Relaxed structures: amorphous SiO2/HfO2 with an oxide layer of 75% Cs and 25% Al

Each slab has the added oxide between SiO2 below and HfO2 above. Learned potentials melted, quenched and relaxed it. DFT then relaxed only its middle, for up to 12 steps.

A slab (Al2Cs6Hf24O102Si24), relaxed in r2SCAN:
158
Lattice="10.5 0 0 0 10.5 0 0 0 30" pbc="T T F"
O 6.974 1.133 5.19
O 1.548 0.157 5.414
O 4.211 0.313 5.37
O 9.504 0.503 5.38
O 8.792 3.213 5.38
Si 8.408 1.641 5.778
O 10.424 8.464 5.908
Si 5.689 0.572 6.04
O 9.564 5.928 6.028
Si 2.854 0.858 6.086
Si 0.152 10.073 6.073
O 3.076 2.492 6.161
Si 8.686 4.574 6.325
O 7.142 5.053 6.306
O 6.045 9.573 6.535
Si 9.586 7.378 6.805
O 4.683 4.481 6.923
O 8.088 7.968 6.904
O 5.433 1.809 7.077
Si 4.251 2.934 7.223
O 8.391 1.663 7.413
Si 5.97 5.375 7.37
O 5.741 6.997 7.449
Si 6.633 8.383 7.447
O 2.651 0.529 7.696
O 0.215 10.229 7.709
O 0.504 2.255 7.751
O 9.149 4.119 7.819
Si 9.465 2.589 8.215
Si 1.196 0.878 8.33
O 10.138 7.206 8.338
O 3.826 2.789 8.762
O 6.43 4.784 8.806
O 2.123 8.111 8.914
O 6.766 9.087 8.89
Si 0.88 7.119 9.342
O 1.002 5.472 9.418
O 4.148 9.973 9.608
O 1.495 0.2 9.822
O 9.822 2.937 9.813
Si 2.605 9.429 9.79
Cs 6.188 1.707 9.992
Si 5.434 5.214 10.146
O 5.708 6.818 10.179
Si 0.109 4.367 10.26
Si 6.642 8.14 10.285
O 3.834 5.102 10.606
O 8.117 7.641 10.817
O 0.528 7.719 10.804
O 9.367 5.193 10.934
O 1.309 3.893 11.281
O 6.204 4.39 11.309
O 2.989 8.951 11.345
Si 4.442 9.819 11.275
O 5.899 9.042 11.396
Si 2.653 4.798 11.706
Si 8.775 6.474 11.755
O 4.457 0.559 12.205
O 2.015 6.181 12.335
Si 0.93 7.46 12.392
Si 6.613 4.734 12.837
O 7.6 6.004 12.776
O 9.918 6.876 12.826
O 3.207 3.889 12.95
Cs 1.843 0.942 12.964
O 7.359 3.438 13.447
O 1.212 8.598 13.417
O 5.317 5.149 13.725
Cs 10.248 4.109 14.096
Si 4.238 3.995 14.227
O 5.11 2.654 14.497
Cs 8.627 9.373 14.611
Si 6.752 2.679 14.826
Cs 3.522 7.66 14.953
O 7.341 1.264 15.097
O 3.447 4.367 15.551
O 6.976 3.813 15.98
O 0.321 3.469 16.771
O 1.38 1.049 16.984
Cs 4.953 0.718 17.134
O 1.695 5.798 17.212
O 1.618 8.44 17.153
O 8.999 5.468 17.416
O 4.796 6.249 17.371
Al 7.548 4.344 17.498
Hf 3.585 4.731 17.573
Al 0.184 5.003 17.57
O 9.205 0.029 17.8
Si 1.018 2.414 17.769
Hf 0.593 9.933 17.794
O 2.379 3.046 18.377
O 7.621 3.013 18.659
O 6.881 5.434 18.732
O 4.779 3.603 18.803
Hf 1.844 7.148 18.755
O 10.44 2.277 19.015
O 10.271 7.881 18.957
O 3.59 8.304 18.977
O 7.058 7.883 19.125
Hf 8.463 1.255 19.227
O 0.283 5.27 19.34
Hf 8.625 6.49 19.33
Hf 5.166 6.769 19.304
O 3.215 5.778 19.362
O 6.712 0.303 19.477
O 1.285 10.063 19.64
O 3.666 0.758 20.016
Hf 3.557 2.708 20.211
Hf 6.689 4.05 20.454
Hf 10.342 3.702 20.626
Hf 7.082 9.249 20.585
Hf 3.325 9.414 20.585
O 8.597 5.03 20.658
Hf 10.395 8.99 20.7
O 8.944 10.333 20.65
O 5.552 5.596 20.847
O 8.74 2.508 21.03
O 1.746 7.973 21.011
O 5.179 8.431 20.958
O 5.348 2.651 21.142
O 1.671 2.848 21.082
O 8.728 7.79 21.071
O 3.473 3.873 22.73
O 6.984 3.871 22.733
O 10.48 3.873 22.733
O 3.476 9.121 22.725
O 6.984 9.121 22.727
O 10.479 9.121 22.726
O 3.475 1.344 22.924
O 6.981 1.343 22.922
O 10.477 1.345 22.927
O 3.479 6.593 22.925
O 6.977 6.591 22.921
O 10.476 6.592 22.925
Hf 1.726 2.46 23.216
Hf 5.228 2.458 23.209
Hf 8.729 2.462 23.214
Hf 1.726 7.707 23.207
Hf 5.229 7.708 23.21
Hf 8.728 7.709 23.208
Hf 3.476 5.121 24.317
Hf 6.977 5.124 24.316
Hf 10.477 5.122 24.319
Hf 3.476 10.369 24.311
Hf 6.979 10.372 24.312
Hf 10.477 10.369 24.313
O 1.726 1.015 24.742
O 5.228 1.017 24.734
O 8.727 1.019 24.741
O 1.729 3.825 24.692
O 5.224 3.826 24.68
O 8.732 3.827 24.691
O 1.726 6.269 24.739
O 5.229 6.269 24.742
O 8.723 6.27 24.739
O 1.73 9.072 24.682
O 5.229 9.076 24.68
O 8.73 9.075 24.683

A slab (Al2Cs6Hf24O102Si24), relaxed in r2SCAN:
158
Lattice="10.5 0 0 0 10.5 0 0 0 30" pbc="T T F"
O 3.003 5.303 5.179
O 2.218 7.992 5.212
O 0.328 6.162 5.412
O 0.389 10.054 5.449
O 3.007 0.001 5.742
O 3.948 2.685 5.732
Si 1.937 6.441 5.717
O 8.006 0.011 5.87
O 9.13 8.247 5.938
Si 4.059 4.326 6.025
O 5.602 4.932 5.959
Si 1.809 9.397 5.974
O 8.254 5.712 6.176
Si 9.46 9.825 6.233
Si 9.542 6.713 6.29
Si 3.913 1.186 6.451
O 5.473 0.71 6.607
Si 6.841 5.403 6.956
Si 6.946 0.243 7.113
O 2.064 6.485 7.342
O 3.537 4.511 7.505
O 1.465 8.93 7.537
O 9.767 10.467 7.723
O 6.519 6.773 7.779
O 10.076 6.903 7.816
O 3.166 1.264 7.897
O 7.048 4.171 8.011
O 6.835 9.361 7.983
O 7.665 1.368 8.064
Si 1.074 7.456 8.177
Si 9.141 1.09 8.739
Si 6.793 7.977 8.838
O 1.359 4.412 8.949
O 10.055 2.446 8.975
Si 2.991 4.415 9.039
O 9.197 4.891 9.252
Si 3.102 1.379 9.487
Si 10.467 3.908 9.538
Si 7.716 4.25 9.531
O 5.346 8.19 9.531
O 1.248 7.548 9.734
O 3.42 2.98 9.765
O 7.956 7.76 9.933
O 4.063 0.192 10.021
O 3.429 5.701 9.963
O 1.635 1.005 10.121
O 8.768 0.436 10.181
O 6.604 5.112 10.345
Si 4.823 9.346 10.548
O 8.132 3.059 10.637
O 0.078 3.765 11.16
Si 3.531 6.701 11.276
Si 0.877 7.743 11.278
O 3.756 8.342 11.3
O 6.034 9.922 11.382
Al 7.644 0.091 11.536
Si 1.062 0.448 11.522
Si 8.371 7.693 11.522
O 9.919 7.133 11.639
O 0.834 9.346 11.56
Si 9.391 2.821 11.756
Si 6.303 5.441 11.909
O 2.019 6.779 11.979
O 10.28 1.4 12.106
O 4.783 6.038 12.107
O 8.357 9.12 12.233
O 7.405 6.599 12.292
O 2.083 0.812 12.738
O 7.369 1.44 12.657
O 6.402 4.095 12.803
O 8.868 3.375 13.191
Si 7.303 2.848 13.48
Si 1.108 1.517 13.887
O 1.389 3.018 14.146
Cs 0.384 5.72 14.353
Cs 4.103 9.588 14.482
O 0.486 0.495 14.875
Cs 4.04 4.127 14.86
O 6.836 2.758 14.991
O 2.866 7.021 15.175
Cs 8.487 9.34 15.16
O 8.302 0.963 16.741
Cs 10.404 2.926 16.77
O 5.27 0.845 16.876
Hf 6.898 2.094 17.028
Hf 3.012 6.93 17.045
O 4.399 5.599 17.434
O 1.373 5.721 17.451
O 3.689 8.85 17.519
Cs 0.817 9.994 17.692
O 7.72 3.927 17.792
Hf 4.676 10.288 18.463
O 3.149 1.028 19.022
O 6.647 1.442 19.085
O 6.499 9.462 19.106
O 6.393 6.596 19.162
O 9.426 0.834 19.262
O 9.727 6.095 19.297
O 2.82 6.74 19.284
Hf 7.854 5.069 19.393
Hf 1.204 5.269 19.382
Hf 4.556 5.481 19.423
Al 7.874 0.047 19.662
O 0.578 3.377 19.669
O 3.05 4.125 19.868
O 5.927 4.152 19.95
O 0.972 8.726 20.371
O 4.4 9.063 20.404
Hf 2.777 2.201 20.534
O 8.364 8.943 20.493
O 8.317 3.55 20.628
Hf 6.378 7.979 20.595
Hf 9.839 2.122 20.653
Hf 6.444 2.45 20.788
Hf 9.825 7.594 20.766
Hf 2.783 8.005 20.822
O 4.602 1.6 21.209
O 1.081 6.292 21.218
O 7.987 6.484 21.222
O 4.606 6.582 21.191
O 7.944 1.038 21.271
O 1.125 1.271 21.253
O 2.823 2.405 22.874
O 6.32 2.406 22.87
O 9.821 2.408 22.871
O 2.823 7.653 22.858
O 6.326 7.656 22.857
O 9.829 7.653 22.855
O 6.324 5.127 23.049
O 2.826 5.124 23.057
O 9.825 5.126 23.055
O 2.824 10.378 23.061
O 6.323 10.38 23.065
O 9.826 10.38 23.059
Hf 1.076 6.241 23.337
Hf 4.575 6.242 23.336
Hf 8.075 6.244 23.335
Hf 1.075 0.994 23.353
Hf 4.574 0.995 23.357
Hf 8.075 0.995 23.354
Hf 2.824 8.902 24.445
Hf 6.325 8.904 24.447
Hf 9.826 8.903 24.443
Hf 2.825 3.659 24.456
Hf 6.324 3.662 24.451
Hf 9.823 3.66 24.453
O 1.07 2.36 24.828
O 4.576 2.364 24.831
O 8.072 2.365 24.826
O 1.074 7.605 24.813
O 4.578 7.61 24.808
O 8.077 7.611 24.808
O 1.075 4.803 24.871
O 4.576 4.808 24.871
O 8.072 4.809 24.869
O 1.074 10.047 24.875
O 4.571 10.051 24.88
O 8.078 10.052 24.875

A slab (Al2Cs6Hf24O102Si24), relaxed in r2SCAN:
158
Lattice="10.5 0 0 0 10.5 0 0 0 30" pbc="T T F"
O 7.656 1.917 5.434
O 2.867 2.865 5.399
O 5.545 3.432 5.365
O 0.218 3.483 5.36
O 0.972 0.906 5.497
O 0.403 8.743 5.554
O 8.999 10.304 5.553
O 10.279 6.094 5.671
O 8.203 4.44 5.77
Si 1.363 2.436 5.887
Si 7.058 3.302 5.982
Si 9.795 4.607 6.121
O 2.228 7.192 6.083
Si 0.024 10.211 6.075
Si 4.264 2.882 6.245
Si 7.805 0.562 6.299
Si 0.621 7.326 6.294
O 6.435 10.212 6.295
O 4.045 9.175 6.544
O 4.459 1.349 6.773
Si 3.308 7.849 7.092
Si 5.028 10.358 7.077
O 4.31 6.599 7.382
O 1.403 2.57 7.509
O 4.238 3.925 7.502
O 6.815 3.069 7.553
O 10.083 4.404 7.732
O 0.079 10.281 7.713
O 8.265 0.832 7.844
O 2.075 5.135 7.914
O 0.199 7.421 7.879
Si 3.682 5.298 8.136
Si 1.043 3.939 8.309
O 2.537 8.238 8.481
O 5.268 10.115 8.656
Si 9.358 0.05 8.765
Si 6.584 3.272 9.115
Si 1.177 7.667 9.182
O 8.568 9.171 9.192
O 6.638 4.834 9.47
O 5.226 2.59 9.736
O 4.033 5.489 9.682
O 7.895 2.754 9.873
O 1.102 3.642 9.858
O 9.674 0.894 10.114
O 1.654 6.397 10.06
Si 5.789 10.275 10.197
O 7.812 6.846 10.281
O 0.461 8.534 10.365
Si 7.899 8.424 10.461
O 6.307 8.803 10.647
O 7.125 0.57 10.687
Si 7.478 5.359 10.738
Si 3.1 6.208 10.833
Si 8.375 1.589 10.854
O 8.932 4.704 11.04
O 4.643 0.497 11.126
Si 4.479 2.132 11.113
O 2.859 2.348 11.216
Si 1.888 3.656 11.249
O 3.61 7.39 11.687
O 2.818 4.862 11.751
O 8.812 8.608 11.805
Si 10.427 8.122 11.893
O 6.582 5.134 12.106
O 10.447 6.472 12.171
O 0.644 3.774 12.292
Si 9.957 4.943 12.255
O 8.67 2.018 12.357
O 5.109 2.929 12.373
Si 5.871 4.123 13.207
O 0.586 8.734 13.16
Cs 5.57 7.904 13.339
Cs 1.291 0.768 13.373
O 9.261 4.653 13.672
Al 8.585 3.032 13.801
O 6.912 3.344 14.185
O 5.076 4.993 14.308
Cs 2.193 5.564 14.546
Cs 9.124 7.378 15.02
O 9.252 2.166 15.117
Cs 6.747 0.525 15.432
O 3.8 10.239 15.837
O 4.38 2.809 15.892
O 10.45 10.239 16.111
O 4.947 7.252 16.196
Hf 5.641 4.356 16.302
O 1.525 2.181 16.443
Hf 3.308 1.479 16.7
Hf 10.136 1.699 16.733
O 1.705 7.746 16.737
Hf 3.559 8.506 16.769
O 7.287 5.558 16.925
O 6.79 3.025 17.25
O 7.386 8.694 17.314
Hf 0.517 9.118 17.561
Hf 6.32 7.114 17.836
O 4.759 5.121 18.012
O 9.586 3.098 18.151
O 2.195 10.021 18.156
O 9.317 0.536 18.29
O 4.554 8.405 18.43
O 3.831 1.58 18.629
Hf 7.781 4.012 18.647
O 9.75 8.311 18.816
Hf 8.144 9.482 19.101
Al 2.539 0.63 19.469
O 6.88 5.682 19.454
Cs 1.148 5.14 19.67
O 6.205 0.099 19.75
O 1.195 1.615 19.77
O 6.841 8.07 19.792
O 6.326 3.252 19.872
Hf 9.786 1.723 20.05
Hf 5.045 5.076 20.092
Hf 5.152 1.766 20.222
Hf 5.102 8.829 20.274
O 8.874 3.414 20.567
O 4.165 6.897 20.597
O 3.667 10.46 20.648
O 8.87 0.045 20.709
O 3.869 3.473 20.656
O 5 1.709 22.31
O 10.251 1.71 22.312
O 5.003 5.211 22.312
O 10.253 5.21 22.313
O 5.002 8.709 22.312
O 10.252 8.709 22.311
O 2.473 1.708 22.506
O 7.724 1.707 22.505
O 2.473 5.206 22.507
O 7.724 5.206 22.507
O 2.474 8.705 22.507
O 7.723 8.707 22.507
Hf 3.587 3.456 22.795
Hf 8.839 3.456 22.795
Hf 3.588 6.956 22.796
Hf 8.838 6.957 22.795
Hf 3.587 10.457 22.794
Hf 8.837 10.457 22.794
Hf 1.002 1.705 23.895
Hf 6.251 1.705 23.895
Hf 1.002 5.205 23.898
Hf 6.252 5.205 23.897
Hf 1.002 8.703 23.897
Hf 6.252 8.704 23.895
O 2.148 3.455 24.321
O 4.956 3.459 24.267
O 7.398 3.455 24.32
O 10.205 3.459 24.269
O 2.147 6.953 24.32
O 4.955 6.959 24.271
O 7.396 6.954 24.319
O 10.205 6.96 24.271
O 2.147 10.455 24.317
O 4.955 10.46 24.268
O 7.397 10.455 24.318
O 10.206 10.459 24.268

A slab (Al2Cs6Hf24O102Si24), relaxed in r2SCAN:
158
Lattice="10.5 0 0 0 10.5 0 0 0 30" pbc="T T F"
O 1.528 5.65 5.283
O 10.086 7.745 5.382
O 4.692 8.739 5.424
O 2.846 0.21 5.532
O 2.357 2.89 5.484
O 7.409 8.107 5.471
O 0.362 1.265 5.558
O 3.949 4.829 5.908
O 2.122 8.178 5.903
Si 1.901 1.433 6.046
Si 2.369 4.428 6.038
Si 0.961 7.053 5.964
O 8.904 10.155 5.952
Si 8.849 8.543 6.104
Si 3.306 9.261 6.13
O 8.444 2.309 6.184
O 6.804 4.389 6.197
Si 5.981 8.136 6.234
Si 9.491 1.085 6.404
Si 5.364 5.053 6.678
O 5.612 6.641 6.717
Si 8.04 3.655 7.007
O 9.398 4.539 7.259
O 1.598 4.3 7.493
O 0.579 6.617 7.482
O 6.166 9.104 7.542
O 1.927 1.31 7.679
O 8.875 8.168 7.678
O 3.611 9.394 7.73
O 9.86 1.13 7.991
Si 0.256 5.11 7.997
O 5.057 4.369 8.108
O 7.438 3.297 8.484
Si 4.966 9.235 8.621
Si 0.757 1.27 8.795
Si 6.082 3.831 9.258
Si 8.951 8.275 9.284
O 5.21 0.042 9.564
O 0.136 5.209 9.587
O 4.89 7.957 9.622
O 0.772 2.616 9.695
O 10.48 8.146 9.805
O 0.937 0.114 9.896
O 8.112 7.043 9.89
O 8.31 9.628 9.873
O 6.665 5.047 10.115
O 2.492 8.012 10.54
O 3.067 3.29 10.787
Si 7.633 5.982 10.979
Si 4.029 7.981 11.01
Si 1.551 2.862 11.094
Si 4.663 3.1 11.066
Si 0.974 8.039 11.065
Si 5.337 0.135 11.19
Si 10.488 5.297 11.187
Si 0.527 0.259 11.478
Si 8.285 9.88 11.512
O 8.927 5.171 11.57
O 6.85 0.155 11.743
O 9.459 0.57 11.727
O 4.776 1.583 11.671
O 0.645 6.635 11.813
O 4.476 9.372 11.781
O 0.777 4.053 11.869
O 4.218 6.675 11.914
O 1.414 1.522 12.026
O 0.919 9.315 12.098
O 5.061 4.18 12.225
O 6.756 6.317 12.282
O 8.543 8.635 12.402
Si 5.287 5.753 12.766
Cs 7.427 2.627 13.622
O 5.144 5.83 14.311
Cs 2.445 4.558 14.545
Cs 8.13 7.267 14.904
Cs 0.256 10.089 15.821
O 8.452 1.402 15.926
O 0.276 6.421 15.96
Cs 4.33 8.139 15.969
O 5.373 1.855 16.242
O 2.794 5.772 17.099
O 2.724 0.112 17.247
Hf 7.087 1.208 17.193
O 2.359 3.159 17.271
Al 1.269 6.625 17.341
O 6.376 9.818 17.276
Hf 3.784 1.763 17.378
Cs 9.639 3.882 17.37
O 1.489 8.216 17.953
O 7.22 2.789 18.57
O 4.446 3.182 18.849
Hf 2.772 4.514 18.797
O 0.937 5.619 18.814
O 7.596 5.66 18.888
O 8.064 0.438 18.967
O 4.568 0.652 18.96
O 4.501 5.693 18.988
O 4.333 8.544 18.994
Hf 2.497 9.561 19.031
O 7.966 8.528 19.116
O 0.503 10.493 19.144
Hf 6.136 9.506 19.318
Hf 6.125 4.383 19.37
Al 9.369 9.667 19.617
O 2.324 2.74 20.091
O 9.663 2.681 20.236
Hf 7.955 6.89 20.407
O 9.906 8.1 20.357
Hf 0.733 1.521 20.518
Hf 4.303 1.818 20.548
Hf 7.869 1.802 20.468
Hf 0.805 6.701 20.54
Hf 4.271 7.044 20.493
O 2.413 8.029 20.531
O 6.105 7.98 20.703
O 6.083 2.91 20.847
O 2.644 0.313 20.884
O 6.115 0.324 20.938
O 2.648 5.48 20.88
O 6.112 5.538 21.024
O 9.565 5.643 21.026
O 9.425 0.251 21.064
O 0.827 1.464 22.62
O 4.328 1.462 22.622
O 7.83 1.465 22.621
O 0.83 6.712 22.619
O 4.329 6.713 22.616
O 7.828 6.715 22.619
O 0.832 4.186 22.815
O 4.331 4.186 22.816
O 7.83 4.188 22.814
O 0.835 9.437 22.817
O 4.331 9.436 22.817
O 7.83 9.438 22.816
Hf 2.583 0.051 23.107
Hf 6.081 0.052 23.106
Hf 9.582 0.051 23.104
Hf 2.581 5.301 23.103
Hf 6.081 5.301 23.102
Hf 9.581 5.301 23.102
Hf 0.831 2.714 24.204
Hf 4.331 2.716 24.206
Hf 7.831 2.716 24.204
Hf 0.832 7.964 24.203
Hf 4.33 7.963 24.203
Hf 7.83 7.965 24.203
O 2.579 1.423 24.576
O 6.081 1.423 24.576
O 9.581 1.419 24.576
O 2.581 3.864 24.633
O 6.081 3.863 24.63
O 9.581 3.86 24.627
O 2.583 6.672 24.573
O 6.079 6.671 24.573
O 9.58 6.669 24.574
O 2.582 9.113 24.635
O 6.081 9.112 24.632
O 9.582 9.109 24.627

A slab (Al2Cs6Hf24O102Si24), relaxed in r2SCAN:
158
Lattice="10.5 0 0 0 10.5 0 0 0 30" pbc="T T F"
O 2.196 9.582 5.224
O 3.457 1.497 5.363
O 4.907 9.695 5.382
O 2.229 6.995 5.509
O 3.56 4.339 5.606
O 10.252 8.343 5.739
Si 3.481 10.419 5.794
Si 1.383 8.343 5.943
O 7.583 8.795 5.994
Si 3.714 2.834 6.293
Si 2.72 5.62 6.273
O 10.402 2.577 6.504
Si 6.082 9.27 6.459
O 9.355 0.16 6.579
O 1.267 4.969 6.593
Si 9.071 9.065 6.65
O 5.261 2.635 6.813
O 6.335 0.138 7.274
Si 0.986 3.529 7.267
O 5.471 8.047 7.323
Si 9.438 1.567 7.36
O 2.467 2.821 7.39
O 3.37 10.364 7.434
O 7.912 2.169 7.513
O 3.667 6.087 7.519
O 1.453 8.596 7.549
Si 6.341 1.71 7.629
O 9.073 8.654 8.239
Si 4.519 7.212 8.331
Si 2.511 9.425 8.452
O 0.241 3.894 8.641
O 10.253 1.353 8.754
O 9.43 6.233 8.979
O 3.45 8.221 9.042
O 6.157 2.199 9.215
Si 9.728 4.761 9.517
O 8.314 3.968 9.566
O 5.44 6.622 9.559
Si 9.22 7.728 9.561
O 1.618 10.1 9.583
Si 7.416 2.74 10.142
O 0.111 7.967 10.338
Si 9.951 1.164 10.352
O 7.747 7.783 10.404
O 8.345 1.477 10.508
Cs 3.436 3.894 10.562
O 0.058 4.879 10.875
Si 6.269 7.196 10.883
Si 0.995 9.221 11.035
O 10.173 10.268 11.062
O 0.289 2.199 11.27
O 2.674 9.019 11.299
O 6.836 3.369 11.518
O 5.252 8.19 11.73
O 6.593 5.945 11.891
O 2.546 1.831 12.447
Si 3.823 8.838 12.377
Si 7.262 4.593 12.521
Si 10.498 4.963 12.469
O 0.729 8.83 12.696
Si 0.959 2.149 12.78
O 8.865 4.898 12.778
O 0.858 6.247 12.846
O 4.263 10.295 13.033
O 0.77 3.739 13.192
O 3.093 7.798 13.45
Si 3.578 1.22 13.613
Si 1.41 7.639 13.555
O 4.711 2.405 13.832
Cs 7.892 0.609 13.925
O 0.284 1.277 13.925
O 6.676 4.149 13.929
Cs 8.447 7.402 14.588
O 2.676 1.018 14.86
Si 5.588 3.339 14.906
O 0.837 7.469 15.014
Al 1.042 0.459 15.475
O 4.904 4.523 15.755
O 6.351 2.377 15.918
O 9.982 10.12 15.924
Cs 4.815 8.211 16.165
O 2.008 9.507 16.208
Cs 2.117 4.263 16.287
Cs 9.213 2.977 16.609
Al 0.932 8.154 16.673
O 7.408 5.692 16.877
O 1.261 1.443 17.009
O 4.378 0.527 17.117
O 7.527 0.298 17.203
O 9.712 7.702 17.194
O 1.969 6.945 17.411
Hf 5.709 4.759 17.704
Hf 9.114 9.69 17.695
Hf 2.55 0.185 17.808
Hf 5.984 1.373 17.823
O 4.447 3.178 18.274
O 4.495 6.115 18.342
Hf 8.489 6.416 18.321
O 6.986 3.112 18.527
O 7.629 8.34 18.541
O 0.752 9.368 18.48
O 3.56 8.901 18.736
O 9.751 4.908 18.777
Hf 2.746 6.912 19.122
O 2.452 4.865 19.543
O 7.023 5.59 19.526
O 5.945 0.234 19.648
O 3.218 1.043 19.698
O 9.131 10.255 19.668
O 0.717 6.745 20.022
Hf 3.586 3.12 20.076
Hf 7.355 9.325 20.289
Hf 7.34 3.866 20.362
Hf 0.498 4.644 20.367
Hf 0.27 8.783 20.353
Hf 4.111 9.8 20.395
O 2.271 8.547 20.846
O 1.743 3.017 20.912
O 5.483 3.125 20.879
O 9.188 3.378 20.88
O 8.96 8.047 20.908
O 5.567 8.445 20.872
O 0.299 4.366 22.518
O 3.799 4.364 22.52
O 7.301 4.366 22.519
O 0.299 9.614 22.501
O 3.796 9.613 22.5
O 7.298 9.613 22.502
O 0.301 1.843 22.709
O 3.804 1.84 22.709
O 7.303 1.842 22.71
O 0.3 7.087 22.701
O 3.801 7.088 22.703
O 7.3 7.087 22.702
Hf 2.053 2.957 23.005
Hf 5.552 2.956 23.006
Hf 9.051 2.958 23.005
Hf 2.05 8.205 22.985
Hf 5.551 8.204 22.985
Hf 9.051 8.203 22.985
Hf 0.301 0.368 24.088
Hf 3.802 0.366 24.088
Hf 7.302 0.368 24.089
Hf 0.3 5.624 24.098
Hf 3.8 5.625 24.099
Hf 7.3 5.624 24.099
O 2.052 1.518 24.525
O 5.553 1.517 24.527
O 9.052 1.516 24.527
O 2.048 4.332 24.474
O 5.55 4.332 24.473
O 9.049 4.332 24.474
O 2.049 6.774 24.518
O 5.55 6.774 24.52
O 9.05 6.773 24.52
O 2.052 9.579 24.453
O 5.549 9.579 24.452
O 9.053 9.577 24.453

A slab (Al2Cs6Hf24O102Si24), relaxed in r2SCAN:
158
Lattice="10.5 0 0 0 10.5 0 0 0 30" pbc="T T F"
O 2.8 1.732 5.153
O 3.78 4.45 5.246
O 2.109 9.531 5.386
O 5.702 6.305 5.501
O 2.849 6.98 5.578
Si 3.501 2.99 5.935
Si 4.111 5.93 5.897
O 8.087 7.658 5.972
Si 2.239 0.499 6.084
Si 1.842 8.138 6.227
O 0.204 7.961 6.284
O 4.866 2.257 6.426
O 8.111 5.045 6.374
Si 7.133 6.383 6.373
O 0.777 1.049 6.51
O 9.102 10.183 6.489
Si 9.228 8.556 6.741
O 8.94 2.442 6.798
Si 9.775 1.052 7.098
O 2.535 3.349 7.2
O 3.264 0.193 7.365
Si 8.142 3.76 7.399
O 4.159 5.885 7.521
O 6.579 3.515 7.677
O 2.259 8.384 7.796
Si 5.511 2.351 7.9
O 6.653 6.576 7.916
O 4.837 8.443 7.93
O 8.918 8.432 8.332
Si 3.508 9.333 8.259
Si 5.133 6.892 8.364
O 6.283 1.079 8.545
O 9.939 0.973 8.718
Si 2.794 3.078 8.769
O 8.663 4.085 8.91
O 4.367 2.756 8.969
O 1.751 2.015 9.323
O 2.582 4.467 9.693
O 3.499 9.683 9.812
O 4.926 6.708 9.9
Si 8.726 8.477 9.914
Si 6.85 0.617 10.004
Si 0.343 1.56 9.981
O 7.826 9.84 10.137
Si 8.469 3.353 10.349
O 10.238 8.665 10.438
O 7.566 1.974 10.515
O 9.965 2.763 10.651
O 8.056 7.209 10.666
O 1.413 6.678 10.933
O 5.609 0.257 10.993
Si 2.303 5.319 11.063
O 0.769 0.617 11.208
O 7.546 4.367 11.22
Si 4.26 9.865 11.232
O 9.656 5.432 11.545
Si 4.918 6.824 11.501
Si 0.604 7.941 11.587
Si 7.942 5.911 11.735
O 3.671 5.809 11.852
O 4.643 8.407 11.864
O 1.525 4.287 12.065
O 6.273 6.284 12.131
O 3.337 0.319 12.16
O 1.738 8.917 12.166
Cs 4.993 3.053 12.408
Si 1.714 0.04 12.459
Si 0.056 4.655 12.673
O 9.998 7.894 12.816
Cs 8.782 0.679 13.355
O 9.733 3.51 13.437
O 8.271 5.96 13.464
O 1.215 0.489 13.867
O 0.387 5.765 13.877
Si 9.64 6.822 13.977
O 7.03 3.057 14.276
Al 8.32 4.123 14.387
O 9.364 7.467 15.397
O 8.884 4.723 15.89
Cs 0.99 3.284 16.269
Cs 1.698 9.129 16.348
Cs 5.387 3.188 16.567
Al 9.182 6.223 16.707
Cs 6.062 8.825 16.68
O 3.983 0.638 17.38
O 0.235 6.238 17.515
O 7.833 6.699 17.704
Hf 3.917 0.749 19.246
O 1.98 2.012 19.168
O 5.899 2.02 19.19
O 2.374 7.245 19.249
O 9.21 2.058 19.274
O 2.324 4.711 19.26
O 5.609 4.741 19.266
O 5.512 7.266 19.251
O 2.061 10.007 19.306
O 5.827 10.016 19.325
O 9.187 10.022 19.314
O 9.187 5.011 19.426
Hf 0.658 5.944 19.387
Hf 7.275 5.99 19.441
Hf 0.416 0.858 19.765
Hf 7.473 0.867 19.759
Hf 3.948 6.057 19.802
O 0.248 7.549 20.569
O 7.593 7.545 20.689
O 3.946 2.255 20.816
Hf 2.204 3.327 20.787
Hf 5.697 3.339 20.79
Hf 9.199 3.508 20.817
Hf 2.217 8.653 20.772
Hf 5.655 8.664 20.79
Hf 9.186 8.755 20.876
O 0.424 2.236 21.189
O 7.479 2.249 21.179
O 0.511 4.752 21.223
O 7.393 4.756 21.247
O 3.939 7.461 21.229
O 3.934 9.952 21.156
O 3.953 4.727 21.325
O 0.447 10.004 21.325
O 7.441 10.027 21.327
O 2.197 3.599 22.945
O 5.697 3.598 22.947
O 9.196 3.6 22.948
O 2.197 8.848 22.945
O 5.696 8.848 22.946
O 9.195 8.85 22.945
O 2.197 0.875 23.141
O 5.697 0.876 23.143
O 9.196 0.876 23.142
O 2.197 6.126 23.143
O 5.698 6.125 23.142
O 9.198 6.128 23.139
Hf 0.446 5.013 23.43
Hf 3.947 5.013 23.43
Hf 7.447 5.013 23.43
Hf 0.446 10.263 23.427
Hf 3.947 10.263 23.43
Hf 7.445 10.264 23.43
Hf 2.197 2.349 24.529
Hf 9.197 2.349 24.531
Hf 5.697 2.35 24.531
Hf 2.197 7.599 24.53
Hf 5.698 7.598 24.529
Hf 9.197 7.598 24.528
O 0.45 3.643 24.902
O 3.943 3.644 24.903
O 7.443 3.645 24.905
O 0.445 8.894 24.901
O 3.946 8.893 24.903
O 7.445 8.893 24.903
O 0.446 1.202 24.953
O 3.946 1.203 24.954
O 7.447 1.204 24.955
O 0.446 6.453 24.955
O 3.947 6.453 24.955
O 7.449 6.452 24.955
